Relaxed structures from a DFT study of Sc on Ni's site at the antiphase boundary on (110) in NiAl (Pm-3m)

They can include metastable forms and reference structures, such as a clean host or a free molecule. Learned potentials proposed many of the starting structures, and made any amorphous part.

A guest at one site (Al72Ni71Sc), relaxed in r2SCAN:
144
Lattice="0 8.1003 0 -8.5917 0 0 -1.4319 -2.842 24.3886" pbc="T T T"
Al -7.166 0.417 0.941
Al -4.3 0.417 0.94
Al -1.437 0.416 0.94
Ni -8.597 2.44 0.948
Ni -5.733 2.442 0.948
Al -7.165 4.466 0.95
Al -1.438 4.466 0.949
Ni -8.597 6.491 0.947
Ni -5.733 6.492 0.947
Ni -2.868 6.491 0.948
Ni -2.869 2.442 0.95
Al -4.3 4.466 0.953
Ni -8.597 0.406 2.956
Ni -5.735 0.402 2.952
Ni -2.868 0.403 2.954
Al -7.166 2.43 2.966
Al -4.302 2.432 2.964
Al -1.435 2.431 2.966
Ni -8.597 4.455 2.972
Ni -5.739 4.453 2.975
Ni -2.864 4.454 2.975
Al -7.168 6.48 2.964
Al -4.302 6.478 2.961
Al -1.434 6.48 2.964
Al -7.168 0.4 4.976
Al -4.302 0.4 4.961
Al -1.435 0.401 4.976
Ni -8.597 2.428 4.985
Ni -5.736 2.426 4.98
Ni -2.868 2.426 4.979
Al -7.169 4.45 4.996
Al -4.302 4.45 4.987
Al -1.434 4.45 4.996
Ni -8.598 6.475 4.984
Ni -5.739 6.472 4.971
Ni -2.865 6.472 4.97
Ni -8.598 0.395 6.991
Ni -5.717 0.403 6.967
Ni -2.887 0.402 6.967
Al -7.164 2.423 7.006
Al -4.302 2.423 7.002
Al -1.44 2.423 7.006
Ni -8.598 4.44 7.041
Ni -5.729 4.455 7.012
Ni -2.875 4.453 7.012
Al -7.171 6.463 7.004
Al -4.302 6.471 6.986
Al -1.433 6.462 7.004
Al -7.105 0.376 8.94
Al -1.499 0.377 8.938
Al -4.302 0.37 9.036
Ni -5.718 2.396 9.04
Ni -2.888 2.396 9.039
Al -7.153 4.415 9.032
Al -4.302 4.419 9.03
Al -1.451 4.414 9.033
Ni -5.713 6.448 9.006
Ni -2.887 6.448 9.007
Ni -8.597 2.375 9.067
Ni -8.6 6.455 9.093
Al -4.302 2.329 11.04
Al -7.123 2.523 11.038
Al -1.481 2.525 11.037
Al -7.004 6.257 11.029
Al -1.6 6.254 11.031
Al -4.302 6.473 11.027
Ni -5.792 0.357 11.059
Ni -2.81 0.357 11.058
Ni -5.628 4.378 11.083
Ni -2.977 4.379 11.084
Ni -8.596 4.462 11.052
Sc -8.6 0.229 11.231
Ni -7.135 -0.384 13.235
Ni -1.467 -0.387 13.237
Ni -4.299 -0.339 13.19
Al -5.777 1.649 13.235
Al -2.821 1.649 13.234
Ni -4.301 3.62 13.221
Ni -7.138 3.763 13.201
Ni -1.462 3.762 13.201
Al -8.595 5.749 13.227
Al -5.683 5.7 13.268
Al -2.916 5.699 13.27
Al -8.595 1.801 13.394
Al -2.887 -0.35 15.242
Al -8.596 -0.349 15.222
Al -5.713 -0.349 15.241
Ni -4.298 1.674 15.215
Al -8.596 3.731 15.236
Al -5.732 3.693 15.228
Al -2.867 3.693 15.228
Ni -7.142 5.734 15.248
Ni -1.456 5.733 15.249
Ni -7.136 1.676 15.285
Ni -1.464 1.675 15.285
Ni -4.301 5.717 15.258
Ni -7.163 -0.372 17.249
Ni -1.435 -0.371 17.25
Ni -4.299 -0.375 17.261
Al -8.595 1.666 17.268
Al -5.72 1.658 17.274
Al -2.88 1.657 17.274
Ni -7.155 3.691 17.256
Ni -4.299 3.678 17.258
Ni -1.443 3.69 17.257
Al -8.596 5.71 17.256
Al -5.73 5.708 17.272
Al -2.87 5.708 17.271
Al -8.595 -0.373 19.275
Al -5.733 -0.374 19.279
Al -2.867 -0.374 19.279
Ni -7.165 1.65 19.285
Ni -4.3 1.65 19.296
Ni -1.435 1.65 19.283
Al -8.596 3.675 19.277
Al -5.732 3.675 19.28
Al -2.868 3.675 19.28
Ni -7.167 5.7 19.278
Ni -4.299 5.702 19.29
Ni -1.433 5.701 19.278
Al -8.597 -2.407 21.296
Al -5.734 -2.406 21.297
Al -2.866 -2.405 21.297
Ni -7.167 -0.384 21.297
Ni -4.3 -0.378 21.299
Ni -1.434 -0.382 21.296
Al -8.597 1.644 21.301
Al -5.736 1.644 21.302
Al -2.865 1.644 21.303
Ni -7.167 3.67 21.302
Ni -4.3 3.671 21.296
Ni -1.435 3.671 21.301
Ni -7.165 -2.414 23.31
Ni -4.3 -2.416 23.309
Ni -1.436 -2.415 23.31
Al -8.597 -0.389 23.316
Al -5.733 -0.39 23.317
Al -2.868 -0.389 23.317
Ni -7.163 1.637 23.32
Ni -4.302 1.636 23.317
Ni -1.437 1.635 23.323
Al -8.597 3.66 23.318
Al -5.732 3.661 23.317
Al -2.869 3.659 23.317

A guest at one site (Al72Ni71Sc), relaxed in r2SCAN:
144
Lattice="0 8.1003 0 -8.5917 0 0 -1.4319 -2.842 24.3886" pbc="T T T"
Al -7.166 0.416 0.938
Al -4.301 0.415 0.932
Al -1.436 0.416 0.938
Ni -8.597 2.442 0.92
Ni -5.737 2.444 0.915
Ni -2.865 2.445 0.916
Al -7.167 4.47 0.939
Al -4.301 4.472 0.933
Al -1.435 4.471 0.939
Ni -8.597 6.493 0.954
Ni -5.737 6.494 0.956
Ni -2.866 6.494 0.955
Al -7.166 2.445 2.936
Al -4.301 2.443 2.907
Al -1.435 2.445 2.936
Ni -8.597 0.421 2.957
Ni -5.733 0.415 2.95
Ni -2.869 0.415 2.95
Ni -8.597 4.47 2.961
Ni -5.732 4.471 2.951
Ni -2.87 4.47 2.95
Al -7.167 6.494 2.974
Al -4.301 6.494 2.969
Al -1.434 6.494 2.973
Ni -8.596 2.447 4.939
Ni -5.695 2.447 4.898
Ni -2.907 2.446 4.898
Al -7.163 0.413 4.973
Al -4.301 0.415 4.98
Al -1.439 0.413 4.973
Al -7.163 4.483 4.976
Al -4.301 4.481 4.979
Al -1.439 4.483 4.976
Ni -8.598 6.497 5.028
Ni -5.732 6.499 4.998
Ni -2.869 6.498 4.998
Al -7.053 2.458 6.838
Al -1.548 2.459 6.837
Ni -5.726 0.432 7.014
Ni -2.875 0.432 7.014
Al -4.301 2.451 6.992
Ni -5.716 4.488 7.015
Ni -2.889 4.488 7.015
Al -7.16 6.496 7.016
Al -4.301 6.507 7.011
Al -1.441 6.495 7.016
Ni -8.598 0.466 7.052
Ni -8.597 4.429 7.068
Sc -8.598 2.41 8.996
Ni -5.77 2.428 9.043
Ni -2.833 2.43 9.043
Al -7.055 0.263 9.074
Al -1.547 0.262 9.073
Al -4.301 0.427 9.064
Al -4.301 4.428 9.064
Al -7.072 4.583 9.076
Al -1.531 4.584 9.077
Ni -8.596 6.485 9.056
Ni -5.655 6.472 9.076
Ni -2.949 6.473 9.075
Ni -8.597 0.459 11.025
Al -4.301 2.43 11.047
Ni -8.595 4.416 11.047
Ni -5.71 0.399 11.106
Ni -2.89 0.399 11.105
Ni -5.716 4.463 11.099
Ni -2.888 4.464 11.1
Al -7.172 6.485 11.075
Al -4.301 6.482 11.083
Al -1.431 6.485 11.075
Al -7.087 2.44 11.186
Al -1.517 2.442 11.186
Ni -7.169 -0.365 13.213
Ni -4.302 -0.387 13.228
Ni -1.431 -0.367 13.213
Ni -4.299 3.675 13.219
Al -8.596 5.689 13.25
Al -8.597 1.644 13.276
Al -5.714 1.634 13.29
Al -2.887 1.632 13.29
Ni -7.154 3.684 13.258
Ni -1.449 3.683 13.259
Al -5.735 5.696 13.262
Al -2.865 5.697 13.261
Al -8.596 -0.387 15.22
Al -5.735 -0.389 15.228
Al -2.865 -0.388 15.228
Al -8.596 3.668 15.24
Al -5.726 3.667 15.24
Al -2.875 3.667 15.24
Ni -7.164 5.693 15.238
Ni -4.3 5.692 15.242
Ni -1.436 5.693 15.238
Ni -7.162 1.64 15.254
Ni -4.3 1.637 15.257
Ni -1.438 1.64 15.253
Ni -7.166 -0.421 17.244
Ni -4.299 -0.415 17.246
Ni -1.434 -0.421 17.245
Al -8.596 1.614 17.265
Al -5.733 1.614 17.269
Al -2.868 1.614 17.269
Ni -7.163 3.631 17.257
Ni -4.299 3.635 17.26
Ni -1.437 3.631 17.256
Al -8.595 5.663 17.26
Al -5.733 5.665 17.26
Al -2.868 5.665 17.26
Al -8.596 -0.407 19.267
Al -5.732 -0.405 19.266
Al -2.868 -0.405 19.267
Ni -7.166 1.618 19.283
Ni -4.3 1.622 19.285
Ni -1.435 1.618 19.281
Al -8.597 3.645 19.277
Al -5.734 3.645 19.276
Al -2.866 3.645 19.277
Ni -7.164 5.67 19.279
Ni -4.3 5.671 19.276
Ni -1.437 5.671 19.277
Al -8.597 -2.423 21.291
Al -5.732 -2.423 21.291
Al -2.868 -2.424 21.291
Ni -7.165 -0.395 21.282
Ni -4.301 -0.397 21.283
Ni -1.436 -0.394 21.282
Al -8.598 1.629 21.294
Al -5.733 1.628 21.294
Al -2.867 1.629 21.294
Ni -7.163 3.656 21.297
Ni -4.301 3.653 21.297
Ni -1.437 3.657 21.3
Ni -7.166 -2.424 23.305
Ni -4.299 -2.424 23.305
Ni -1.437 -2.425 23.308
Al -8.598 -0.399 23.297
Al -5.732 -0.399 23.298
Al -2.868 -0.399 23.297
Ni -7.165 1.625 23.306
Ni -4.3 1.625 23.309
Ni -1.437 1.624 23.309
Al -8.597 3.651 23.316
Al -5.733 3.651 23.318
Al -2.868 3.651 23.316

A guest at one site (Al72Ni71Sc), relaxed in r2SCAN:
144
Lattice="0 8.1003 0 -8.5917 0 0 -1.4319 -2.842 24.3886" pbc="T T T"
Al -7.164 0.42 0.918
Al -4.3 0.42 0.897
Al -1.436 0.42 0.918
Ni -8.596 2.441 0.933
Ni -5.735 2.449 0.928
Ni -2.866 2.449 0.926
Al -7.169 4.47 0.946
Al -4.301 4.471 0.939
Al -1.432 4.47 0.945
Ni -8.597 6.497 0.933
Ni -5.735 6.493 0.927
Ni -2.866 6.493 0.927
Ni -8.596 0.419 2.925
Ni -5.703 0.42 2.902
Ni -2.897 0.419 2.903
Al -4.3 2.45 2.944
Al -4.3 6.489 2.945
Al -7.166 2.453 2.951
Al -1.434 2.453 2.951
Ni -8.597 4.471 3
Ni -5.732 4.469 2.966
Ni -2.867 4.467 2.967
Al -7.165 6.488 2.952
Al -1.435 6.487 2.953
Al -7.074 0.421 4.85
Al -1.526 0.421 4.851
Al -4.3 0.421 4.982
Ni -8.596 2.403 5.037
Ni -5.715 2.447 4.971
Ni -2.887 2.447 4.971
Al -7.159 4.473 4.985
Al -4.3 4.471 4.976
Al -1.442 4.473 4.986
Ni -8.596 6.541 5.04
Ni -5.712 6.494 4.975
Ni -2.887 6.494 4.976
Ni -5.777 0.429 7.038
Ni -2.827 0.43 7.038
Al -4.301 2.419 7.024
Al -7.065 2.594 7.019
Al -1.537 2.591 7.019
Ni -8.599 4.483 7.033
Ni -5.643 4.476 7.035
Ni -2.957 4.477 7.035
Al -7.057 6.355 7.026
Al -1.544 6.358 7.026
Al -4.301 6.528 7.027
Sc -8.593 0.421 7.061
Ni -8.597 2.381 9.026
Ni -8.597 6.524 9.022
Al -4.301 0.401 9.092
Ni -5.725 2.427 9.07
Ni -2.881 2.427 9.071
Al -4.301 4.445 9.093
Al -7.164 4.451 9.084
Al -1.439 4.451 9.084
Ni -5.714 6.47 9.081
Ni -2.888 6.471 9.08
Al -7.054 0.396 9.24
Al -1.548 0.397 9.236
Ni -8.597 0.4 11.118
Al -7.169 2.438 11.065
Al -4.302 2.428 11.065
Al -1.434 2.437 11.065
Ni -5.736 4.442 11.088
Ni -2.867 4.441 11.088
Ni -8.597 4.453 11.067
Al -7.169 6.461 11.065
Al -4.301 6.458 11.068
Al -1.434 6.461 11.065
Ni -5.693 0.381 11.164
Ni -2.909 0.38 11.163
Ni -7.172 -0.382 13.222
Ni -4.301 -0.388 13.238
Ni -1.432 -0.382 13.222
Ni -7.166 3.682 13.209
Ni -4.302 3.679 13.214
Ni -1.437 3.681 13.209
Al -8.597 1.646 13.257
Al -5.731 1.647 13.268
Al -2.87 1.647 13.267
Al -8.597 5.689 13.251
Al -5.734 5.694 13.254
Al -2.867 5.694 13.253
Al -8.597 -0.384 15.223
Al -5.736 -0.383 15.225
Al -2.866 -0.383 15.225
Ni -7.169 1.641 15.238
Ni -4.3 1.644 15.244
Ni -1.433 1.642 15.237
Al -8.596 3.666 15.217
Al -5.735 3.667 15.216
Al -2.867 3.667 15.216
Ni -7.167 5.689 15.234
Ni -4.3 5.694 15.232
Ni -1.435 5.69 15.234
Ni -7.165 -0.414 17.243
Ni -4.3 -0.408 17.244
Ni -1.435 -0.414 17.241
Ni -7.164 3.64 17.239
Ni -4.3 3.642 17.231
Ni -1.436 3.64 17.238
Al -5.733 5.671 17.249
Al -8.597 1.62 17.257
Al -5.735 1.621 17.255
Al -2.867 1.621 17.256
Al -8.597 5.669 17.251
Al -2.869 5.671 17.25
Al -8.597 -0.399 19.264
Al -5.732 -0.4 19.264
Al -2.868 -0.4 19.264
Ni -7.163 1.626 19.275
Ni -4.301 1.623 19.276
Ni -1.438 1.626 19.276
Al -8.597 3.649 19.262
Al -5.732 3.649 19.261
Al -2.869 3.649 19.261
Ni -7.164 5.676 19.265
Ni -4.301 5.673 19.264
Ni -1.437 5.676 19.264
Al -8.598 -2.42 21.276
Al -5.732 -2.421 21.276
Al -2.868 -2.42 21.276
Ni -7.164 -0.393 21.283
Ni -4.3 -0.394 21.285
Ni -1.437 -0.394 21.285
Al -8.597 1.63 21.288
Al -5.733 1.63 21.291
Al -2.868 1.63 21.288
Ni -7.165 3.657 21.282
Ni -4.3 3.656 21.282
Ni -1.437 3.659 21.284
Ni -7.167 -2.422 23.282
Ni -4.298 -2.42 23.283
Ni -1.437 -2.422 23.287
Al -8.598 -0.395 23.302
Al -5.733 -0.394 23.3
Al -2.867 -0.395 23.302
Ni -7.169 1.628 23.311
Ni -4.296 1.629 23.31
Ni -1.436 1.627 23.309
Al -8.597 3.652 23.302
Al -5.733 3.652 23.299
Al -2.867 3.652 23.302

A guest at one site (Al72Ni71Sc), relaxed in r2SCAN:
144
Lattice="0 8.1003 0 -8.5917 0 0 -1.4319 -2.842 24.3886" pbc="T T T"
Al -7.067 0.418 0.785
Al -1.534 0.419 0.785
Al -4.301 0.418 0.926
Ni -5.717 2.447 0.934
Ni -2.887 2.448 0.933
Al -7.16 4.468 0.934
Al -4.301 4.469 0.923
Al -1.441 4.467 0.934
Ni -5.716 6.491 0.931
Ni -2.884 6.492 0.931
Ni -8.597 2.4 0.991
Ni -8.596 6.536 0.986
Sc -8.596 0.416 2.978
Ni -5.775 0.414 2.981
Ni -2.828 0.415 2.98
Al -4.301 2.412 2.979
Al -7.061 2.583 2.98
Al -1.541 2.583 2.979
Ni -8.597 4.464 2.982
Ni -5.646 4.465 2.981
Ni -2.957 4.466 2.981
Al -7.062 6.349 2.976
Al -1.54 6.349 2.976
Al -4.301 6.521 2.977
Al -4.302 0.421 5.036
Ni -8.598 2.404 4.966
Ni -5.717 2.448 5.024
Ni -2.889 2.448 5.024
Al -7.161 4.471 5.028
Al -4.302 4.473 5.039
Al -1.443 4.471 5.028
Ni -8.598 6.537 4.964
Ni -5.718 6.494 5.019
Ni -2.883 6.495 5.019
Al -7.072 0.423 5.176
Al -1.532 0.423 5.175
Ni -8.598 4.48 7.015
Ni -8.599 0.432 7.1
Ni -5.704 0.434 7.126
Ni -2.9 0.433 7.126
Al -7.164 2.46 7.055
Al -4.301 2.458 7.058
Al -1.439 2.46 7.055
Ni -5.733 4.484 7.051
Ni -2.872 4.483 7.051
Al -7.165 6.492 7.052
Al -4.301 6.497 7.054
Al -1.437 6.491 7.052
Al -7.166 0.405 9.105
Al -4.301 0.404 9.127
Al -1.437 0.404 9.105
Ni -8.597 2.427 9.074
Ni -5.734 2.43 9.082
Ni -2.867 2.431 9.083
Al -7.169 4.454 9.073
Al -4.301 4.454 9.08
Al -1.433 4.455 9.073
Ni -8.597 6.483 9.07
Ni -5.735 6.477 9.079
Ni -2.868 6.478 9.078
Ni -8.596 0.396 11.103
Ni -5.734 0.394 11.108
Ni -2.866 0.396 11.108
Al -7.166 2.43 11.056
Al -4.301 2.431 11.059
Al -1.436 2.43 11.057
Ni -8.596 4.447 11.079
Ni -5.737 4.449 11.078
Ni -2.864 4.449 11.077
Al -7.168 6.476 11.052
Al -4.3 6.474 11.056
Al -1.435 6.476 11.051
Ni -7.168 -0.38 13.209
Ni -4.3 -0.378 13.211
Ni -1.434 -0.38 13.208
Al -8.596 1.644 13.245
Al -5.732 1.643 13.246
Al -2.867 1.643 13.247
Ni -7.163 3.676 13.204
Ni -4.3 3.68 13.2
Ni -1.438 3.676 13.203
Al -8.596 5.692 13.236
Al -5.733 5.694 13.235
Al -2.867 5.694 13.236
Al -8.597 -0.382 15.207
Al -5.732 -0.383 15.207
Al -2.867 -0.383 15.207
Ni -7.163 1.644 15.224
Ni -4.3 1.64 15.225
Ni -1.436 1.644 15.226
Al -8.596 3.666 15.204
Al -5.732 3.666 15.204
Al -2.868 3.666 15.204
Ni -7.163 5.693 15.212
Ni -4.301 5.69 15.213
Ni -1.435 5.693 15.212
Ni -7.164 -0.414 17.225
Ni -4.298 -0.414 17.226
Ni -1.436 -0.415 17.227
Al -8.596 1.618 17.243
Al -5.732 1.619 17.245
Al -2.868 1.618 17.243
Ni -7.164 3.638 17.223
Ni -4.299 3.637 17.222
Ni -1.436 3.638 17.225
Al -8.597 5.669 17.228
Al -5.732 5.668 17.228
Al -2.867 5.668 17.228
Al -8.597 -0.401 19.248
Al -5.732 -0.4 19.244
Al -2.866 -0.401 19.248
Al -8.597 3.646 19.247
Al -5.732 3.645 19.243
Al -2.867 3.646 19.247
Ni -7.167 5.672 19.235
Ni -4.297 5.674 19.236
Ni -1.436 5.673 19.24
Ni -7.169 1.623 19.27
Ni -4.296 1.624 19.269
Ni -1.436 1.623 19.268
Al -5.733 -2.423 21.23
Al -8.597 -2.422 21.253
Al -2.868 -2.422 21.253
Ni -7.165 -0.393 21.262
Ni -4.3 -0.393 21.261
Ni -1.437 -0.397 21.272
Al -8.601 1.628 21.285
Al -5.733 1.628 21.278
Al -2.865 1.628 21.285
Ni -7.166 3.652 21.26
Ni -4.299 3.652 21.261
Ni -1.437 3.657 21.268
Ni -7.132 -2.424 23.226
Ni -4.332 -2.425 23.227
Ni -1.436 -2.425 23.256
Al -8.596 -0.391 23.289
Al -5.733 -0.393 23.287
Al -2.869 -0.391 23.29
Ni -7.164 1.627 23.303
Ni -4.3 1.625 23.302
Ni -1.437 1.625 23.336
Al -8.596 3.643 23.287
Al -5.733 3.645 23.285
Al -2.869 3.643 23.288

A guest at one site (Al72Ni71Sc), relaxed in r2SCAN:
144
Lattice="0 8.1003 0 -8.5917 0 0 -1.4319 -2.842 24.3886" pbc="T T T"
Al -7.06 0.273 0.955
Al -1.542 0.274 0.955
Al -4.301 0.445 0.953
Sc -8.596 2.439 0.951
Ni -5.775 2.441 0.956
Ni -2.827 2.442 0.954
Al -4.301 4.437 0.952
Al -7.062 4.607 0.953
Al -1.54 4.607 0.953
Ni -8.597 6.492 0.955
Ni -5.645 6.49 0.96
Ni -2.957 6.491 0.959
Ni -8.597 0.457 2.945
Ni -8.597 4.419 2.946
Ni -5.715 0.41 3.005
Ni -2.885 0.411 3.005
Al -4.301 2.439 3.006
Ni -5.717 4.465 3.003
Ni -2.887 4.465 3.003
Al -7.161 6.489 2.999
Al -4.301 6.49 3.01
Al -1.44 6.489 2.999
Al -7.069 2.44 3.145
Al -1.533 2.44 3.144
Al -7.166 0.412 5.036
Al -4.301 0.415 5.04
Al -1.436 0.412 5.036
Al -7.165 4.479 5.035
Al -4.301 4.477 5.04
Al -1.437 4.479 5.035
Ni -8.597 6.494 4.98
Ni -5.733 6.496 5.013
Ni -2.869 6.495 5.012
Ni -8.597 2.445 5.058
Ni -5.701 2.447 5.085
Ni -2.902 2.445 5.086
Al -7.169 6.501 7.034
Al -4.301 6.5 7.04
Al -1.432 6.501 7.034
Ni -8.597 0.434 7.059
Ni -5.736 0.429 7.07
Ni -2.868 0.428 7.068
Al -7.166 2.451 7.062
Al -4.301 2.451 7.086
Al -1.437 2.45 7.062
Ni -8.598 4.48 7.06
Ni -5.735 4.485 7.067
Ni -2.868 4.485 7.068
Al -7.168 0.403 9.081
Al -4.301 0.403 9.084
Al -1.435 0.403 9.081
Ni -8.597 2.43 9.078
Ni -5.737 2.428 9.082
Ni -2.865 2.428 9.084
Al -7.168 4.456 9.082
Al -4.3 4.456 9.086
Al -1.435 4.456 9.082
Ni -8.597 6.48 9.057
Ni -5.737 6.479 9.057
Ni -2.865 6.48 9.056
Al -7.166 6.478 11.042
Al -4.3 6.478 11.04
Al -1.436 6.479 11.042
Ni -8.596 0.4 11.081
Ni -5.733 0.398 11.08
Ni -2.869 0.399 11.081
Al -7.166 2.429 11.053
Al -4.302 2.429 11.054
Al -1.435 2.428 11.054
Ni -8.597 4.446 11.084
Ni -5.734 4.448 11.082
Ni -2.866 4.447 11.084
Ni -7.167 -0.373 13.189
Ni -4.3 -0.375 13.189
Ni -1.436 -0.374 13.189
Al -8.596 1.646 13.236
Al -5.732 1.644 13.235
Al -2.869 1.645 13.235
Ni -7.162 3.675 13.201
Ni -4.302 3.675 13.202
Ni -1.437 3.674 13.204
Al -8.596 5.693 13.23
Al -5.732 5.695 13.23
Al -2.867 5.693 13.23
Al -8.598 -0.383 15.187
Al -5.732 -0.384 15.187
Al -2.867 -0.384 15.187
Ni -7.163 1.641 15.213
Ni -4.3 1.641 15.214
Ni -1.437 1.641 15.214
Al -8.596 3.667 15.202
Al -5.732 3.667 15.205
Al -2.868 3.667 15.202
Ni -7.165 5.693 15.21
Ni -4.3 5.693 15.21
Ni -1.436 5.694 15.21
Ni -7.166 -0.412 17.196
Ni -4.297 -0.411 17.197
Ni -1.436 -0.412 17.202
Al -8.598 1.621 17.231
Al -5.733 1.623 17.227
Al -2.867 1.621 17.231
Ni -7.169 3.638 17.23
Ni -4.295 3.639 17.229
Ni -1.436 3.638 17.229
Al -8.598 5.668 17.23
Al -5.733 5.667 17.226
Al -2.867 5.668 17.229
Al -8.596 -0.402 19.224
Al -5.732 -0.403 19.201
Al -2.868 -0.402 19.224
Ni -7.165 1.626 19.242
Ni -4.3 1.626 19.241
Al -5.732 3.649 19.249
Ni -7.166 5.671 19.242
Ni -4.299 5.671 19.242
Ni -1.437 5.676 19.249
Ni -1.437 1.622 19.251
Al -8.6 3.648 19.255
Al -2.865 3.649 19.255
Ni -7.132 -0.393 21.203
Ni -4.333 -0.394 21.203
Ni -1.436 -0.395 21.232
Al -8.597 -2.429 21.263
Al -5.733 -2.427 21.261
Al -2.869 -2.429 21.264
Al -8.597 1.637 21.264
Al -5.733 1.636 21.26
Al -2.869 1.637 21.264
Ni -7.165 3.657 21.28
Ni -4.3 3.656 21.28
Ni -1.437 3.656 21.31
Al -8.497 -0.397 23.148
Al -2.967 -0.396 23.148
Ni -7.148 -2.425 23.291
Ni -4.314 -2.425 23.292
Ni -1.437 -2.38 23.348
Al -5.733 -0.398 23.289
Ni -7.147 1.63 23.289
Ni -4.319 1.631 23.289
Al -8.592 3.652 23.298
Al -5.733 3.653 23.289
Al -2.873 3.652 23.298
Ni -1.436 1.582 23.35
